Relaxed structures from a DFT study of the hcp Ru(0001) / 2 atomic planes of bcc Mo(110) / hcp Ru(0001) junction

They can include metastable forms and reference structures, such as a clean host or a free molecule. Learned potentials proposed many of the starting structures, and made any amorphous part.

The stack (Mo28Ru150), relaxed in r2SCAN under constraints:
178
Lattice="8.1371 0 0 1.4067 11.8082 0 0 0 37" pbc="T T F"
Ru 2.72 1.573 6.5
Ru 5.432 1.573 6.5
Ru 8.145 1.573 6.5
Ru 1.374 3.935 6.5
Ru 4.086 3.935 6.5
Ru 6.799 3.935 6.5
Ru 2.74 6.297 6.5
Ru 5.452 6.297 6.5
Ru 8.165 6.297 6.5
Ru 1.394 8.658 6.5
Ru 4.106 8.658 6.5
Ru 6.819 8.658 6.5
Ru 2.76 11.02 6.5
Ru 5.473 11.02 6.5
Ru 8.185 11.02 6.5
Ru 2.712 0.001 8.624
Ru 5.424 0.001 8.624
Ru 8.136 0.001 8.624
Ru 1.366 2.363 8.624
Ru 4.078 2.363 8.624
Ru 6.79 2.363 8.624
Ru 2.732 4.724 8.624
Ru 5.444 4.724 8.624
Ru 8.157 4.724 8.624
Ru 1.386 7.086 8.624
Ru 4.098 7.086 8.624
Ru 6.81 7.086 8.624
Ru 2.752 9.448 8.624
Ru 5.464 9.448 8.624
Ru 8.177 9.448 8.624
Ru 2.723 1.576 10.747
Ru 1.359 3.929 10.743
Ru 4.082 3.937 10.738
Ru 2.726 6.294 10.74
Ru 5.445 6.301 10.734
Ru 8.15 6.286 10.732
Ru 1.399 8.66 10.737
Ru 6.835 8.672 10.745
Ru 2.769 11.026 10.75
Ru 5.437 1.569 10.76
Ru 8.146 1.574 10.753
Ru 6.786 3.925 10.753
Ru 4.116 8.664 10.75
Ru 5.486 11.025 10.763
Ru 8.202 11.031 10.756
Ru 2.698 4.716 12.831
Ru 4.074 7.078 12.824
Ru 6.797 7.095 12.844
Ru 0.026 0.017 12.892
Ru 2.734 0.011 12.87
Ru 6.789 2.341 12.906
Ru 1.354 2.369 12.873
Ru 4.077 2.381 12.875
Ru 5.418 4.747 12.86
Ru 8.124 4.698 12.867
Ru 1.35 7.066 12.853
Ru 2.773 9.447 12.857
Ru 5.501 9.442 12.854
Ru 8.226 9.47 12.876
Ru 6.864 11.797 12.891
Ru 5.399 1.505 15.023
Ru 2.765 1.585 14.985
Ru 1.342 3.936 15.025
Ru 6.682 3.897 15.011
Ru 4.05 3.994 14.962
Ru 8.057 6.225 14.952
Ru 2.659 6.272 14.965
Ru 5.405 6.386 14.951
Ru 1.501 8.581 14.965
Ru 4.165 8.684 14.968
Ru 6.908 8.687 14.978
Ru 2.868 10.98 14.995
Ru 5.504 10.956 15.022
Ru 8.18 1.568 15.067
Ru 8.288 11.005 15.074
Mo 7.76 4.037 17.248
Mo 2.582 4.832 17.239
Mo 3.333 7.434 17.201
Mo 3.624 0.662 17.278
Mo 6.68 1.498 17.263
Mo 1.577 2.315 17.257
Mo 4.62 3.119 17.269
Mo 5.545 5.589 17.28
Mo 8.632 6.617 17.304
Mo 6.15 8.179 17.275
Mo 9.183 9.165 17.325
Mo 4.086 9.989 17.302
Mo 7.035 10.759 17.287
Mo 1.935 11.643 17.284
Mo 2.104 0.292 19.535
Mo 5.147 1.095 19.547
Mo 8.181 1.913 19.541
Mo 3.1 2.749 19.526
Mo 6.195 3.576 19.521
Mo 1.096 4.459 19.517
Mo 4.046 5.229 19.503
Mo 7.086 6.054 19.479
Mo 1.983 7.039 19.529
Mo 7.637 8.602 19.5
Mo 2.587 9.63 19.524
Mo 4.799 7.784 19.603
Mo 5.549 10.386 19.566
Mo 8.509 11.182 19.556
Ru 6.68 1.842 21.736
Ru 7.979 4.213 21.73
Ru 3.958 1.824 21.819
Ru 1.324 1.905 21.781
Ru 5.261 4.238 21.809
Ru 2.625 4.261 21.782
Ru 1.221 6.532 21.825
Ru 3.964 6.534 21.836
Ru 6.627 6.636 21.838
Ru 5.47 8.945 21.839
Ru 4.08 11.224 21.842
Ru 1.448 11.32 21.793
Ru 6.788 11.281 21.778
Ru 2.724 8.831 21.853
Ru 8.209 8.992 21.852
Ru 2.645 1.029 23.929
Ru 5.368 1.041 23.93
Ru 8.071 1.069 23.897
Ru 1.266 3.422 23.912
Ru 3.989 3.399 23.933
Ru 6.697 3.393 23.911
Ru 8.041 5.749 23.927
Ru 2.628 5.777 23.949
Ru 5.356 5.771 23.946
Ru 2.711 10.472 23.943
Ru 8.143 10.52 23.936
Ru 1.332 8.123 23.959
Ru 4.055 8.141 23.979
Ru 6.778 8.153 23.95
Ru 5.431 10.502 23.972
Ru 1.285 1.843 26.042
Ru 6.713 1.837 26.05
Ru 2.643 4.195 26.04
Ru 8.065 4.189 26.047
Ru 9.481 11.295 26.05
Ru 4 1.836 26.056
Ru 5.361 4.194 26.053
Ru 1.294 6.548 26.058
Ru 4.013 6.556 26.052
Ru 6.73 6.559 26.065
Ru 2.685 8.919 26.069
Ru 5.403 8.925 26.063
Ru 8.116 8.934 26.071
Ru 4.047 11.283 26.064
Ru 6.77 11.291 26.059
Ru 2.645 1.05 28.178
Ru 5.357 1.05 28.178
Ru 8.069 1.05 28.178
Ru 1.299 3.412 28.178
Ru 4.011 3.412 28.178
Ru 6.723 3.412 28.178
Ru 2.665 5.773 28.178
Ru 5.377 5.773 28.178
Ru 8.09 5.773 28.178
Ru 1.319 8.135 28.178
Ru 4.031 8.135 28.178
Ru 6.744 8.135 28.178
Ru 2.685 10.497 28.178
Ru 5.398 10.497 28.178
Ru 8.11 10.497 28.178
Ru 1.29 1.839 30.302
Ru 4.003 1.839 30.302
Ru 6.715 1.839 30.302
Ru 2.657 4.201 30.302
Ru 5.369 4.201 30.302
Ru 8.081 4.201 30.302
Ru 1.311 6.562 30.302
Ru 4.023 6.562 30.302
Ru 6.735 6.562 30.302
Ru 2.677 8.924 30.302
Ru 5.389 8.924 30.302
Ru 8.102 8.924 30.302
Ru 4.043 11.286 30.302
Ru 6.755 11.286 30.302
Ru 9.468 11.286 30.302

The stack (Mo28Ru150), relaxed in r2SCAN under constraints:
178
Lattice="8.1371 0 0 1.4067 11.8082 0 0 0 37" pbc="T T F"
Ru 2.72 1.573 6.5
Ru 5.432 1.573 6.5
Ru 8.145 1.573 6.5
Ru 1.374 3.935 6.5
Ru 4.086 3.935 6.5
Ru 6.799 3.935 6.5
Ru 2.74 6.297 6.5
Ru 5.452 6.297 6.5
Ru 8.165 6.297 6.5
Ru 1.394 8.658 6.5
Ru 4.106 8.658 6.5
Ru 6.819 8.658 6.5
Ru 2.76 11.02 6.5
Ru 5.473 11.02 6.5
Ru 8.185 11.02 6.5
Ru 2.712 0.001 8.624
Ru 5.424 0.001 8.624
Ru 8.136 0.001 8.624
Ru 1.366 2.363 8.624
Ru 4.078 2.363 8.624
Ru 6.79 2.363 8.624
Ru 2.732 4.724 8.624
Ru 5.444 4.724 8.624
Ru 8.157 4.724 8.624
Ru 1.386 7.086 8.624
Ru 4.098 7.086 8.624
Ru 6.81 7.086 8.624
Ru 2.752 9.448 8.624
Ru 5.464 9.448 8.624
Ru 8.177 9.448 8.624
Ru 2.722 1.574 10.746
Ru 5.434 1.576 10.743
Ru 8.147 1.576 10.743
Ru 1.378 3.933 10.741
Ru 4.091 3.931 10.749
Ru 6.801 3.934 10.741
Ru 2.739 6.292 10.73
Ru 5.455 6.294 10.74
Ru 8.162 6.295 10.738
Ru 1.387 8.66 10.739
Ru 4.103 8.66 10.73
Ru 6.816 8.659 10.741
Ru 2.758 11.025 10.74
Ru 5.47 11.023 10.739
Ru 8.182 11.023 10.74
Ru 4.091 7.086 12.825
Ru 8.16 9.455 12.846
Ru 2.71 0.004 12.868
Ru 5.415 0.004 12.872
Ru 8.128 0.006 12.866
Ru 1.369 2.367 12.877
Ru 4.085 2.363 12.879
Ru 6.796 2.355 12.876
Ru 2.736 4.734 12.862
Ru 5.457 4.728 12.875
Ru 8.17 4.718 12.873
Ru 1.393 7.076 12.857
Ru 6.801 7.076 12.864
Ru 2.752 9.453 12.853
Ru 5.444 9.452 12.86
Ru 1.375 8.675 14.938
Ru 2.725 1.574 15.02
Ru 5.433 1.571 15.034
Ru 8.153 1.577 15.036
Ru 6.812 3.932 15.008
Ru 1.415 3.955 15.036
Ru 4.091 3.964 15.003
Ru 2.755 6.31 14.978
Ru 5.415 6.326 14.991
Ru 8.156 6.315 14.987
Ru 4.081 8.64 14.966
Ru 6.785 8.657 14.967
Ru 2.741 11.022 15.001
Ru 5.451 11.01 15.02
Ru 8.163 11.012 15.021
Mo 1.466 7.11 17.123
Mo 1.409 2.434 17.234
Mo 6.822 2.39 17.214
Mo 4.064 2.454 17.198
Mo 5.544 4.77 17.163
Mo 8.305 4.794 17.155
Mo 6.706 7.027 17.203
Mo 5.25 9.283 17.217
Mo 2.666 9.376 17.164
Mo 8.039 9.363 17.181
Mo 4.032 11.785 17.211
Mo 6.718 11.787 17.21
Mo 9.452 11.8 17.208
Mo 2.922 4.979 17.358
Mo 4.407 8.019 19.418
Mo 5.92 10.564 19.542
Mo 0.611 1.211 19.566
Mo 3.298 1.213 19.565
Mo 6.015 1.199 19.567
Mo 4.664 3.622 19.612
Mo 7.428 3.635 19.595
Mo 2.08 3.716 19.558
Mo 8.76 5.971 19.573
Mo 1.785 8.228 19.613
Mo 7.161 8.205 19.62
Mo 3.265 10.545 19.577
Mo 8.644 10.609 19.562
Mo 5.863 5.888 19.653
Ru 5.914 9.043 21.74
Ru 1.896 11.428 21.742
Ru 7.313 11.422 21.74
Ru 1.878 1.988 21.755
Ru 4.588 1.977 21.774
Ru 7.304 1.987 21.755
Ru 0.544 4.341 21.809
Ru 5.955 4.324 21.838
Ru 3.248 4.358 21.81
Ru 1.914 6.673 21.784
Ru 4.574 6.688 21.797
Ru 7.31 6.683 21.789
Ru 3.238 9.034 21.773
Ru 8.654 9.066 21.768
Ru 4.604 11.424 21.756
Ru 0.507 1.186 23.904
Ru 3.212 1.186 23.908
Ru 5.931 1.184 23.911
Ru 1.885 3.546 23.916
Ru 4.577 3.545 23.923
Ru 7.306 3.544 23.93
Ru 5.936 5.922 23.919
Ru 8.665 5.922 23.912
Ru 1.872 8.271 23.901
Ru 4.593 8.265 23.914
Ru 7.296 8.281 23.903
Ru 3.244 10.635 23.898
Ru 5.96 10.632 23.899
Ru 8.67 10.644 23.9
Ru 3.238 5.912 23.951
Ru 1.859 1.975 26.037
Ru 4.571 1.974 26.037
Ru 7.284 1.975 26.037
Ru 3.225 4.338 26.047
Ru 5.942 4.338 26.038
Ru 8.65 4.339 26.035
Ru 1.874 6.705 26.036
Ru 4.59 6.706 26.047
Ru 7.304 6.703 26.039
Ru 3.238 9.068 26.027
Ru 5.951 9.065 26.035
Ru 8.665 9.064 26.035
Ru 1.895 11.422 26.033
Ru 4.607 11.424 26.03
Ru 7.319 11.422 26.034
Ru 0.498 1.189 28.152
Ru 3.21 1.189 28.152
Ru 5.923 1.189 28.152
Ru 1.864 3.551 28.152
Ru 4.577 3.551 28.152
Ru 7.289 3.551 28.152
Ru 3.231 5.912 28.152
Ru 5.943 5.912 28.152
Ru 8.655 5.912 28.152
Ru 1.884 8.274 28.152
Ru 4.597 8.274 28.152
Ru 7.309 8.274 28.152
Ru 3.251 10.636 28.152
Ru 5.963 10.636 28.152
Ru 8.675 10.636 28.152
Ru 1.856 1.978 30.277
Ru 4.568 1.978 30.277
Ru 7.281 1.978 30.277
Ru 3.222 4.34 30.277
Ru 5.935 4.34 30.277
Ru 8.647 4.34 30.277
Ru 1.876 6.702 30.277
Ru 4.589 6.702 30.277
Ru 7.301 6.702 30.277
Ru 3.242 9.063 30.277
Ru 5.955 9.063 30.277
Ru 8.667 9.063 30.277
Ru 1.896 11.425 30.277
Ru 4.609 11.425 30.277
Ru 7.321 11.425 30.277

The stack (Mo28Ru150), relaxed in r2SCAN under constraints:
178
Lattice="8.1371 0 0 1.4067 11.8082 0 0 0 37" pbc="T T F"
Ru 2.72 1.573 6.5
Ru 5.432 1.573 6.5
Ru 8.145 1.573 6.5
Ru 1.374 3.935 6.5
Ru 4.086 3.935 6.5
Ru 6.799 3.935 6.5
Ru 2.74 6.297 6.5
Ru 5.452 6.297 6.5
Ru 8.165 6.297 6.5
Ru 1.394 8.658 6.5
Ru 4.106 8.658 6.5
Ru 6.819 8.658 6.5
Ru 2.76 11.02 6.5
Ru 5.473 11.02 6.5
Ru 8.185 11.02 6.5
Ru 2.712 0.001 8.624
Ru 5.424 0.001 8.624
Ru 8.136 0.001 8.624
Ru 1.366 2.363 8.624
Ru 4.078 2.363 8.624
Ru 6.79 2.363 8.624
Ru 2.732 4.724 8.624
Ru 5.444 4.724 8.624
Ru 8.157 4.724 8.624
Ru 1.386 7.086 8.624
Ru 4.098 7.086 8.624
Ru 6.81 7.086 8.624
Ru 2.752 9.448 8.624
Ru 5.464 9.448 8.624
Ru 8.177 9.448 8.624
Ru 2.717 1.569 10.742
Ru 5.427 1.568 10.747
Ru 8.144 1.569 10.739
Ru 1.378 3.932 10.735
Ru 4.084 3.93 10.74
Ru 6.797 3.93 10.731
Ru 2.744 6.297 10.742
Ru 5.455 6.3 10.729
Ru 8.172 6.301 10.738
Ru 1.399 8.663 10.741
Ru 4.109 8.659 10.74
Ru 6.823 8.662 10.741
Ru 2.761 11.02 10.745
Ru 5.471 11.021 10.745
Ru 8.187 11.023 10.744
Ru 5.445 4.729 12.825
Ru 8.152 4.711 12.841
Ru 1.405 7.092 12.848
Ru 1.357 2.351 12.87
Ru 4.061 2.364 12.876
Ru 6.792 2.362 12.859
Ru 2.733 4.716 12.865
Ru 4.121 7.084 12.859
Ru 6.804 7.085 12.854
Ru 2.764 9.447 12.879
Ru 5.457 9.447 12.871
Ru 8.182 9.452 12.858
Ru 1.407 11.806 12.881
Ru 4.111 11.802 12.885
Ru 6.824 11.801 12.87
Ru 8.188 6.301 14.924
Ru 2.71 1.568 15.037
Ru 5.428 1.583 14.978
Ru 8.127 1.581 15.031
Ru 1.373 3.938 14.992
Ru 6.784 3.938 14.955
Ru 4.127 3.959 14.982
Ru 2.78 6.294 14.973
Ru 5.481 6.274 14.996
Ru 1.407 8.647 15.009
Ru 6.84 8.659 14.999
Ru 5.475 11.014 15.038
Ru 8.179 11.016 15.022
Ru 4.127 8.619 15.053
Ru 2.76 11.009 15.051
Mo 8.002 4.792 17.108
Mo 2.721 0.018 17.206
Mo 5.42 0.115 17.2
Mo 8.133 0.078 17.219
Mo 1.295 2.455 17.201
Mo 4.038 2.515 17.185
Mo 6.664 2.573 17.233
Mo 2.742 4.709 17.155
Mo 1.515 7.037 17.166
Mo 6.915 7.098 17.156
Mo 2.854 9.381 17.221
Mo 5.526 9.387 17.19
Mo 8.275 9.495 17.201
Mo 4.353 6.826 17.335
Mo 5.913 3.909 19.421
Mo 7.383 1.355 19.544
Mo 3.576 8.165 19.523
Mo 2.116 10.671 19.542
Mo 1.972 1.257 19.559
Mo 4.714 1.352 19.575
Mo 0.559 3.713 19.553
Mo 3.306 3.666 19.621
Mo 2.165 5.935 19.599
Mo 7.437 6.017 19.608
Mo 6.162 8.241 19.619
Mo 8.936 8.277 19.581
Mo 4.831 10.645 19.555
Mo 7.532 10.713 19.558
Ru 0.624 0.46 21.717
Ru 3.344 0.457 21.717
Ru 6.053 0.452 21.741
Ru 1.984 2.814 21.738
Ru 7.394 2.844 21.709
Ru 3.402 9.893 21.724
Ru 8.823 9.895 21.744
Ru 4.717 2.844 21.766
Ru 0.66 5.191 21.769
Ru 3.41 5.208 21.791
Ru 6.071 5.202 21.767
Ru 2.049 7.548 21.797
Ru 4.749 7.526 21.792
Ru 7.464 7.553 21.823
Ru 6.117 9.908 21.752
Ru 1.984 1.242 23.88
Ru 4.698 1.246 23.884
Ru 7.414 1.254 23.877
Ru 0.635 3.601 23.889
Ru 3.348 3.608 23.885
Ru 6.073 3.622 23.894
Ru 2.019 5.963 23.899
Ru 4.735 5.973 23.935
Ru 7.432 5.961 23.905
Ru 3.397 8.338 23.9
Ru 6.089 8.338 23.91
Ru 8.818 8.341 23.914
Ru 2.039 10.7 23.883
Ru 4.742 10.697 23.888
Ru 7.462 10.698 23.899
Ru 0.635 0.461 26.014
Ru 3.348 0.461 26.014
Ru 6.062 0.463 26.014
Ru 2.001 2.819 26.017
Ru 4.713 2.817 26.01
Ru 7.425 2.82 26.018
Ru 0.66 5.181 26.022
Ru 3.368 5.18 26.02
Ru 6.084 5.178 26.027
Ru 2.027 7.546 26.018
Ru 4.738 7.547 26.03
Ru 7.456 7.546 26.02
Ru 3.392 9.909 26.019
Ru 6.104 9.911 26.019
Ru 8.819 9.912 26.018
Ru 1.996 1.248 28.134
Ru 4.708 1.248 28.134
Ru 7.421 1.248 28.134
Ru 0.65 3.61 28.134
Ru 3.362 3.61 28.134
Ru 6.075 3.61 28.134
Ru 2.016 5.972 28.134
Ru 4.728 5.972 28.134
Ru 7.441 5.972 28.134
Ru 3.382 8.333 28.134
Ru 6.095 8.333 28.134
Ru 8.807 8.333 28.134
Ru 2.036 10.695 28.134
Ru 4.749 10.695 28.134
Ru 7.461 10.695 28.134
Ru 0.638 0.459 30.258
Ru 3.35 0.459 30.258
Ru 6.063 0.459 30.258
Ru 2.004 2.821 30.258
Ru 4.717 2.821 30.258
Ru 7.429 2.821 30.258
Ru 0.658 5.182 30.258
Ru 3.37 5.182 30.258
Ru 6.083 5.182 30.258
Ru 2.024 7.544 30.258
Ru 4.737 7.544 30.258
Ru 7.449 7.544 30.258
Ru 3.391 9.906 30.258
Ru 6.103 9.906 30.258
Ru 8.815 9.906 30.258

The stack (Mo28Ru149), relaxed in r2SCAN under constraints:
177
Lattice="8.1371 0 0 1.4067 11.8082 0 0 0 37" pbc="T T F"
Ru 2.72 1.573 6.5
Ru 5.432 1.573 6.5
Ru 8.145 1.573 6.5
Ru 1.374 3.935 6.5
Ru 4.086 3.935 6.5
Ru 6.799 3.935 6.5
Ru 2.74 6.297 6.5
Ru 5.452 6.297 6.5
Ru 8.165 6.297 6.5
Ru 1.394 8.658 6.5
Ru 4.106 8.658 6.5
Ru 6.819 8.658 6.5
Ru 2.76 11.02 6.5
Ru 5.473 11.02 6.5
Ru 8.185 11.02 6.5
Ru 2.712 0.001 8.624
Ru 5.424 0.001 8.624
Ru 8.136 0.001 8.624
Ru 1.366 2.363 8.624
Ru 4.078 2.363 8.624
Ru 6.79 2.363 8.624
Ru 2.732 4.724 8.624
Ru 5.444 4.724 8.624
Ru 8.157 4.724 8.624
Ru 1.386 7.086 8.624
Ru 4.098 7.086 8.624
Ru 6.81 7.086 8.624
Ru 2.752 9.448 8.624
Ru 5.464 9.448 8.624
Ru 8.177 9.448 8.624
Ru 5.442 1.582 10.746
Ru 1.375 3.932 10.747
Ru 6.795 3.943 10.738
Ru 2.738 6.294 10.74
Ru 5.428 6.291 10.745
Ru 8.154 6.305 10.736
Ru 1.4 8.669 10.728
Ru 4.105 8.658 10.735
Ru 6.81 8.656 10.739
Ru 5.484 11.026 10.744
Ru 8.198 11.026 10.748
Ru 2.734 1.576 10.765
Ru 8.159 1.576 10.756
Ru 4.082 3.93 10.759
Ru 2.78 11.026 10.754
Ru 8.137 4.753 12.842
Ru 1.361 7.113 12.823
Ru 6.761 7.068 12.838
Ru 2.79 9.43 12.848
Ru 8.174 9.448 12.819
Ru 2.764 0.004 12.89
Ru 5.468 0.025 12.853
Ru 1.39 2.356 12.895
Ru 4.094 2.358 12.903
Ru 6.813 2.393 12.866
Ru 2.724 4.715 12.883
Ru 5.417 4.712 12.871
Ru 4.061 7.132 12.874
Ru 5.428 9.434 12.856
Ru 1.444 11.801 12.854
Ru 2.633 6.311 14.941
Ru 6.792 8.641 14.907
Ru 1.362 8.71 14.929
Ru 8.222 1.457 15.018
Ru 5.55 1.564 15.011
Ru 1.339 3.935 14.975
Ru 6.807 4.019 14.993
Ru 5.344 6.289 14.997
Ru 8.117 6.354 14.96
Ru 2.854 10.993 15.002
Ru 5.628 10.954 14.965
Ru 8.284 10.983 14.961
Ru 2.78 1.53 15.091
Ru 4.057 3.904 15.06
Mo 4.13 8.647 16.952
Mo 7.376 2.73 17.229
Mo 5.404 4.422 17.238
Mo 8.383 5.194 17.235
Mo 3.413 6.103 17.225
Mo 6.381 6.993 17.177
Mo 1.182 7.712 17.205
Mo 7.12 9.564 17.234
Mo 1.879 10.32 17.231
Mo 4.794 11.212 17.249
Mo 6.481 0.263 17.292
Mo 1.341 1.083 17.291
Mo 4.362 1.916 17.266
Mo 2.363 3.598 17.256
Mo 4.866 6.55 19.426
Mo 2.732 8.186 19.38
Mo 5.69 9.012 19.378
Mo 8.005 0.756 19.502
Mo 2.845 1.531 19.546
Mo 5.804 2.311 19.521
Mo 0.82 3.24 19.504
Mo 3.846 4.05 19.515
Mo 6.873 4.858 19.499
Mo 1.804 5.711 19.481
Mo 7.888 7.403 19.462
Mo 8.754 9.95 19.489
Mo 3.455 10.724 19.533
Mo 6.295 11.545 19.478
Ru 4.032 2.422 21.743
Ru 5.327 4.794 21.685
Ru 8.111 4.847 21.733
Ru 1.262 7.219 21.712
Ru 3.899 7.181 21.737
Ru 6.618 7.163 21.66
Ru 2.703 0.078 21.786
Ru 5.446 0.131 21.822
Ru 1.315 2.352 21.808
Ru 6.825 2.452 21.767
Ru 2.601 4.75 21.772
Ru 2.616 9.482 21.763
Ru 7.995 9.482 21.781
Ru 5.273 9.576 21.773
Ru 9.49 11.771 21.82
Ru 5.342 6.342 23.849
Ru 2.672 1.634 23.923
Ru 8.089 1.606 23.909
Ru 5.383 1.657 23.897
Ru 1.292 3.97 23.887
Ru 4.017 3.989 23.881
Ru 6.719 4.017 23.852
Ru 2.633 6.342 23.872
Ru 8.049 6.369 23.854
Ru 1.277 8.719 23.892
Ru 3.999 8.712 23.881
Ru 6.685 8.69 23.875
Ru 2.699 11.08 23.927
Ru 5.421 11.091 23.895
Ru 8.112 11.064 23.923
Ru 2.643 0.057 26.013
Ru 5.354 0.067 26.024
Ru 8.063 0.05 26.023
Ru 1.29 2.417 26.018
Ru 4.01 2.428 26.012
Ru 6.721 2.431 26.005
Ru 2.648 4.781 26.005
Ru 5.36 4.784 25.999
Ru 8.071 4.788 25.992
Ru 1.292 7.138 25.987
Ru 4.007 7.137 25.998
Ru 6.711 7.131 25.994
Ru 2.662 9.495 26
Ru 5.375 9.499 26.012
Ru 8.078 9.486 26.008
Ru 2.64 1.631 28.128
Ru 5.352 1.631 28.128
Ru 8.065 1.631 28.128
Ru 1.294 3.993 28.128
Ru 4.006 3.993 28.128
Ru 6.719 3.993 28.128
Ru 2.66 6.354 28.128
Ru 5.373 6.354 28.128
Ru 8.085 6.354 28.128
Ru 1.314 8.716 28.128
Ru 4.027 8.716 28.128
Ru 6.739 8.716 28.128
Ru 2.68 11.077 28.128
Ru 5.393 11.077 28.128
Ru 8.105 11.077 28.128
Ru 2.632 0.058 30.253
Ru 5.344 0.058 30.253
Ru 8.056 0.058 30.253
Ru 1.286 2.42 30.253
Ru 3.998 2.42 30.253
Ru 6.71 2.42 30.253
Ru 2.652 4.782 30.253
Ru 5.364 4.782 30.253
Ru 8.077 4.782 30.253
Ru 1.306 7.143 30.253
Ru 4.018 7.143 30.253
Ru 6.731 7.143 30.253
Ru 2.672 9.505 30.253
Ru 5.385 9.505 30.253
Ru 8.097 9.505 30.253

One of the parted halves (Mo28Ru75), relaxed in r2SCAN with the first 30 atoms held:
103
Lattice="8.1371 0 0 1.4067 11.8082 0 0 0 37" pbc="T T F"
Ru 2.72 1.573 6.5
Ru 5.432 1.573 6.5
Ru 8.145 1.573 6.5
Ru 1.374 3.935 6.5
Ru 4.086 3.935 6.5
Ru 6.799 3.935 6.5
Ru 2.74 6.297 6.5
Ru 5.452 6.297 6.5
Ru 8.165 6.297 6.5
Ru 1.394 8.658 6.5
Ru 4.106 8.658 6.5
Ru 6.819 8.658 6.5
Ru 2.76 11.02 6.5
Ru 5.473 11.02 6.5
Ru 8.185 11.02 6.5
Ru 2.712 0.001 8.624
Ru 5.424 0.001 8.624
Ru 8.136 0.001 8.624
Ru 1.366 2.363 8.624
Ru 4.078 2.363 8.624
Ru 6.79 2.363 8.624
Ru 2.732 4.724 8.624
Ru 5.444 4.724 8.624
Ru 8.157 4.724 8.624
Ru 1.386 7.086 8.624
Ru 4.098 7.086 8.624
Ru 6.81 7.086 8.624
Ru 2.752 9.448 8.624
Ru 5.464 9.448 8.624
Ru 8.177 9.448 8.624
Ru 2.725 1.574 10.75
Ru 1.364 3.929 10.744
Ru 4.082 3.934 10.744
Ru 2.731 6.292 10.739
Ru 5.445 6.296 10.737
Ru 8.149 6.283 10.734
Ru 1.4 8.656 10.735
Ru 6.831 8.668 10.742
Ru 2.77 11.025 10.749
Ru 5.437 1.569 10.765
Ru 8.148 1.576 10.753
Ru 6.784 3.924 10.757
Ru 4.117 8.661 10.75
Ru 5.487 11.026 10.762
Ru 8.201 11.031 10.752
Ru 2.701 4.719 12.845
Ru 1.351 7.054 12.847
Ru 4.076 7.077 12.83
Ru 0.025 0.017 12.883
Ru 2.73 0.006 12.871
Ru 6.786 2.339 12.904
Ru 1.356 2.369 12.871
Ru 4.077 2.373 12.885
Ru 5.419 4.742 12.877
Ru 8.122 4.691 12.865
Ru 6.798 7.095 12.853
Ru 2.771 9.439 12.853
Ru 5.496 9.445 12.851
Ru 8.221 9.464 12.86
Ru 6.863 11.799 12.888
Ru 5.41 6.4 14.943
Ru 1.475 8.58 14.934
Ru 5.384 1.518 15.04
Ru 2.756 1.565 14.989
Ru 1.338 3.927 15.018
Ru 6.676 3.896 15.023
Ru 4.051 3.981 14.969
Ru 8.064 6.212 14.951
Ru 2.657 6.276 14.977
Ru 4.157 8.697 14.972
Ru 6.899 8.716 14.961
Ru 2.853 10.965 14.983
Ru 5.489 10.983 15.014
Ru 8.306 10.999 15.043
Ru 8.19 1.558 15.053
Mo 3.369 7.458 17.21
Mo 3.687 0.723 17.316
Mo 6.731 1.58 17.252
Mo 1.607 2.38 17.274
Mo 4.656 3.181 17.315
Mo 7.76 4.113 17.267
Mo 2.567 4.884 17.254
Mo 5.553 5.665 17.31
Mo 8.615 6.689 17.295
Mo 6.252 8.242 17.284
Mo 1.139 9.239 17.303
Mo 4.163 10.036 17.301
Mo 7.117 10.839 17.27
Mo 2.02 11.721 17.297
Mo 1.039 4.489 19.413
Mo 4.021 5.337 19.407
Mo 7.028 6.178 19.393
Mo 1.896 7.034 19.386
Mo 4.842 7.889 19.387
Mo 7.837 8.751 19.394
Mo 2.707 9.582 19.412
Mo 5.696 10.431 19.43
Mo 8.711 11.312 19.447
Mo 2.186 0.317 19.477
Mo 5.213 1.134 19.47
Mo 8.247 1.989 19.456
Mo 3.129 2.814 19.477
Mo 6.157 3.624 19.453

One of the parted halves (Ru75), relaxed in r2SCAN with the first 30 atoms held:
75
Lattice="8.1371 0 0 1.4067 11.8082 0 0 0 37" pbc="T T F"
Ru 2.645 1.05 28.178
Ru 5.357 1.05 28.178
Ru 8.069 1.05 28.178
Ru 1.299 3.412 28.178
Ru 4.011 3.412 28.178
Ru 6.723 3.412 28.178
Ru 2.665 5.773 28.178
Ru 5.377 5.773 28.178
Ru 8.09 5.773 28.178
Ru 1.319 8.135 28.178
Ru 4.031 8.135 28.178
Ru 6.744 8.135 28.178
Ru 2.685 10.497 28.178
Ru 5.398 10.497 28.178
Ru 8.11 10.497 28.178
Ru 1.29 1.839 30.302
Ru 4.003 1.839 30.302
Ru 6.715 1.839 30.302
Ru 2.657 4.201 30.302
Ru 5.369 4.201 30.302
Ru 8.081 4.201 30.302
Ru 1.311 6.562 30.302
Ru 4.023 6.562 30.302
Ru 6.735 6.562 30.302
Ru 2.677 8.924 30.302
Ru 5.389 8.924 30.302
Ru 8.102 8.924 30.302
Ru 4.043 11.286 30.302
Ru 6.755 11.286 30.302
Ru 9.468 11.286 30.302
Ru 1.289 1.843 21.871
Ru 4.001 1.843 21.871
Ru 6.713 1.841 21.871
Ru 2.654 4.203 21.87
Ru 5.368 4.204 21.871
Ru 8.079 4.204 21.871
Ru 1.31 6.565 21.87
Ru 4.021 6.565 21.871
Ru 6.732 6.566 21.871
Ru 2.674 8.928 21.871
Ru 5.387 8.926 21.87
Ru 8.1 8.927 21.871
Ru 4.042 11.288 21.87
Ru 6.753 11.29 21.871
Ru 9.466 11.288 21.87
Ru 2.644 1.05 23.911
Ru 5.357 1.05 23.912
Ru 8.069 1.05 23.912
Ru 1.298 3.412 23.912
Ru 4.011 3.412 23.912
Ru 6.723 3.412 23.911
Ru 2.665 5.774 23.912
Ru 5.377 5.773 23.912
Ru 8.09 5.774 23.912
Ru 1.318 8.135 23.911
Ru 4.031 8.135 23.911
Ru 6.743 8.135 23.912
Ru 2.685 10.497 23.912
Ru 5.397 10.497 23.912
Ru 8.11 10.497 23.911
Ru 1.29 1.84 26.054
Ru 4.002 1.84 26.053
Ru 6.715 1.84 26.054
Ru 2.656 4.202 26.053
Ru 5.368 4.202 26.054
Ru 8.08 4.202 26.053
Ru 1.31 6.564 26.054
Ru 4.022 6.564 26.054
Ru 6.735 6.564 26.053
Ru 2.676 8.925 26.053
Ru 5.388 8.925 26.054
Ru 8.101 8.925 26.054
Ru 4.042 11.287 26.054
Ru 6.755 11.287 26.053
Ru 9.467 11.287 26.053
